Relaxed surfaces of CdGeCu2Te4 (I-42m)

Miller indices refer to the conventional cell with roughly a = 6.1 Å, c = 11.8 Å. A slab's termination, or an adsorbate's site, needn't be the most stable one. Unless it was free, the lattice is the bulk crystal's, which may come from another functional.

A (102) slab (4 Cd, 8 Cu, 4 Ge and 16 Te atoms), relaxed in r2SCAN+rVV10:
32
Lattice="6.1511 0 0 0 17.1257 0 0 0 21.1377" pbc="T T F"
Te 1.286 4.36 7.011
Te 1.756 8.349 7.116
Te 1.637 12.686 7.237
Te 1.469 16.788 7.264
Cd 2.611 2.173 7.941
Ge 2.77 10.541 7.939
Cu 2.687 6.188 7.956
Cu 2.786 14.775 7.996
Cu 0.353 3.937 9.348
Cd 0.12 8.109 9.449
Cu 0.24 12.566 9.391
Te 4.84 14.61 9.386
Te 4.653 5.836 9.488
Ge 0.097 16.846 9.466
Te 4.853 1.942 9.638
Te 4.733 10.574 9.592
Te 1.777 3.863 11.5
Te 1.658 12.356 11.546
Te 1.578 17.095 11.65
Ge 3.173 6.084 11.672
Cu 3.315 10.365 11.747
Cd 3.196 14.821 11.689
Cu 3.429 1.867 11.79
Te 1.764 8.32 11.752
Cu 5.861 8.155 13.141
Cd 5.687 3.632 13.197
Ge 5.845 12.389 13.198
Cu 5.763 16.742 13.182
Te 4.544 6.142 13.874
Te 4.713 10.245 13.9
Te 4.831 14.582 14.021
Te 4.362 1.444 14.126

A (102) slab with H added as an adsorbate (4 Cd, 8 Cu, 4 Ge, 1 H and 16 Te atoms), relaxed in r2SCAN+rVV10 with the first 16 atoms held:
33
Lattice="6.1511 0 0 0 17.1257 0 0 0 21.1377" pbc="T T F"
Te 1.286 4.36 5.761
Te 1.756 8.349 5.866
Te 1.637 12.686 5.987
Te 1.469 16.788 6.014
Cd 2.611 2.173 6.691
Cu 2.687 6.188 6.706
Ge 2.77 10.541 6.689
Cu 2.786 14.775 6.746
Cu 0.353 3.937 8.098
Cu 0.24 12.566 8.141
Te 4.84 14.61 8.136
Te 4.653 5.836 8.238
Cd 0.12 8.109 8.199
Ge 0.097 16.846 8.216
Te 4.733 10.574 8.342
Te 4.853 1.942 8.388
Te 1.77 3.849 10.246
Te 1.537 12.413 10.339
Ge 3.186 6.08 10.424
Cu 3.198 10.491 10.412
Te 1.608 16.973 10.382
Cu 3.358 1.81 10.518
Te 1.777 8.328 10.5
Cd 3.323 14.625 10.55
Cu 5.902 8.107 11.92
Cu 5.815 16.707 11.941
Cd 5.706 3.646 11.965
Te 4.95 10.432 12.279
Te 4.533 6.144 12.645
Te 4.377 1.448 12.819
Ge 0.518 12.595 12.844
Te 4.83 14.581 12.879
H 4.064 10.387 13.696

A (102) slab (4 Cd, 8 Cu, 4 Ge and 16 Te atoms), relaxed in r2SCAN+rVV10 with the first 16 atoms held:
32
Lattice="6.1511 0 0 0 17.1257 0 0 0 21.1377" pbc="T T F"
Te 1.286 4.36 5.761
Te 1.756 8.349 5.866
Te 1.637 12.686 5.987
Te 1.469 16.788 6.014
Cd 2.611 2.173 6.691
Cu 2.687 6.188 6.706
Ge 2.77 10.541 6.689
Cu 2.786 14.775 6.746
Cu 0.353 3.937 8.098
Cu 0.24 12.566 8.141
Te 4.84 14.61 8.136
Te 4.653 5.836 8.238
Cd 0.12 8.109 8.199
Ge 0.097 16.846 8.216
Te 4.733 10.574 8.342
Te 4.853 1.942 8.388
Te 1.761 3.859 10.242
Te 1.589 12.385 10.302
Ge 3.175 6.096 10.422
Cu 3.19 10.405 10.388
Te 1.606 16.993 10.382
Cu 3.352 1.83 10.501
Te 1.711 8.32 10.536
Cd 3.28 14.673 10.529
Cd 5.684 3.654 11.949
Cu 5.784 8.235 11.9
Cu 5.805 16.674 11.937
Te 4.613 10.367 12.505
Ge 0.162 12.361 12.537
Te 4.531 6.157 12.621
Te 4.377 1.426 12.793
Te 4.844 14.555 12.852

A (102) slab (4 Cd, 8 Cu, 4 Ge and 16 Te atoms), relaxed in HSE06+D4 with the first 16 atoms held:
32
Lattice="6.1511 0 0 0 17.1257 0 0 0 21.1377" pbc="T T F"
Te 1.286 4.36 5.761
Te 1.756 8.349 5.866
Te 1.637 12.686 5.987
Te 1.469 16.788 6.014
Cd 2.611 2.173 6.691
Cu 2.687 6.188 6.706
Ge 2.77 10.541 6.689
Cu 2.786 14.775 6.746
Cu 0.353 3.937 8.098
Cu 0.24 12.566 8.141
Te 4.84 14.61 8.136
Te 4.653 5.836 8.238
Cd 0.12 8.109 8.199
Ge 0.097 16.846 8.216
Te 4.733 10.574 8.342
Te 4.853 1.942 8.388
Te 1.782 3.893 10.248
Te 1.671 12.348 10.288
Ge 3.19 6.063 10.39
Cd 3.178 14.82 10.404
Te 1.566 17.075 10.358
Cu 3.419 1.87 10.534
Te 1.793 8.266 10.464
Cu 3.315 10.335 10.491
Cu 5.887 8.133 11.875
Ge 5.846 12.381 11.872
Cu 5.766 16.723 11.92
Cd 5.713 3.62 11.96
Te 4.517 6.121 12.582
Te 4.755 10.272 12.636
Te 4.818 14.517 12.728
Te 4.368 1.448 12.868

A (102) slab with H added as an adsorbate (4 Cd, 8 Cu, 4 Ge, 1 H and 16 Te atoms, net moment 1 μB), relaxed in HSE06+D4 with the first 16 atoms held:
33
Lattice="6.1511 0 0 0 17.1257 0 0 0 21.1377" pbc="T T F"
Te 1.286 4.36 5.761
Te 1.756 8.349 5.866
Te 1.637 12.686 5.987
Te 1.469 16.788 6.014
Cd 2.611 2.173 6.691
Cu 2.687 6.188 6.706
Ge 2.77 10.541 6.689
Cu 2.786 14.775 6.746
Cu 0.353 3.937 8.098
Cu 0.24 12.566 8.141
Te 4.84 14.61 8.136
Te 4.653 5.836 8.238
Cd 0.12 8.109 8.199
Ge 0.097 16.846 8.216
Te 4.733 10.574 8.342
Te 4.853 1.942 8.388
Te 1.831 3.869 10.235
Te 1.597 12.312 10.275
Te 1.662 16.995 10.312
Ge 3.194 6.093 10.384
Cu 3.438 1.842 10.545
Te 1.772 8.277 10.478
Cu 3.309 10.366 10.513
Cd 3.252 14.581 10.474
Cd 5.764 3.676 11.907
Cu 5.883 8.186 11.927
Cu 5.97 16.442 11.872
Ge 0.112 12.369 12.387
Te 4.539 6.117 12.579
Te 4.725 10.332 12.623
Te 4.608 1.34 12.734
Te 4.761 14.474 12.832
H 1.115 12.399 13.551

A (102) slab with H added as an adsorbate (4 Cd, 8 Cu, 4 Ge, 1 H and 16 Te atoms), relaxed in HSE06+D4 with the first 16 atoms held:
33
Lattice="6.1511 0 0 0 17.1257 0 0 0 21.1377" pbc="T T F"
Te 1.286 4.36 5.761
Te 1.756 8.349 5.866
Te 1.637 12.686 5.987
Te 1.469 16.788 6.014
Cd 2.611 2.173 6.691
Cu 2.687 6.188 6.706
Ge 2.77 10.541 6.689
Cu 2.786 14.775 6.746
Cu 0.353 3.937 8.098
Cu 0.24 12.566 8.141
Te 4.84 14.61 8.136
Te 4.653 5.836 8.238
Cd 0.12 8.109 8.199
Ge 0.097 16.846 8.216
Te 4.733 10.574 8.342
Te 4.853 1.942 8.388
Te 1.785 3.871 10.248
Te 1.621 12.353 10.253
Te 1.615 16.973 10.331
Ge 3.184 6.08 10.387
Cu 3.375 1.813 10.522
Te 1.77 8.289 10.462
Cu 3.286 10.389 10.488
Cd 3.277 14.644 10.502
Cu 5.871 8.219 11.889
Cu 5.842 16.708 11.92
Cd 5.724 3.659 11.959
Ge 0.12 12.408 12.352
Te 4.531 6.158 12.564
Te 4.724 10.367 12.579
Te 4.406 1.457 12.823
Te 4.843 14.54 12.799
H 1.124 12.377 13.516
